Relaxed crystal structures

Rb2FeO3 (C2/m), relaxed in r2SCAN+U:
{"group": "C2/m", "cell": {"a": 10.847, "b": 5.916, "c": 8.214, "beta": 111.19}, "sites": [["Rb", "4i", 0.6689, 0, 0.1008], ["Rb", "4i", 0.659, 0, 0.6045], ["Fe", "4i", 0.0147, 0, 0.1696], ["O", "4i", 0.1337, 0, 0.0397], ["O", "8j", 0.0449, 0.2361, 0.2992]]}
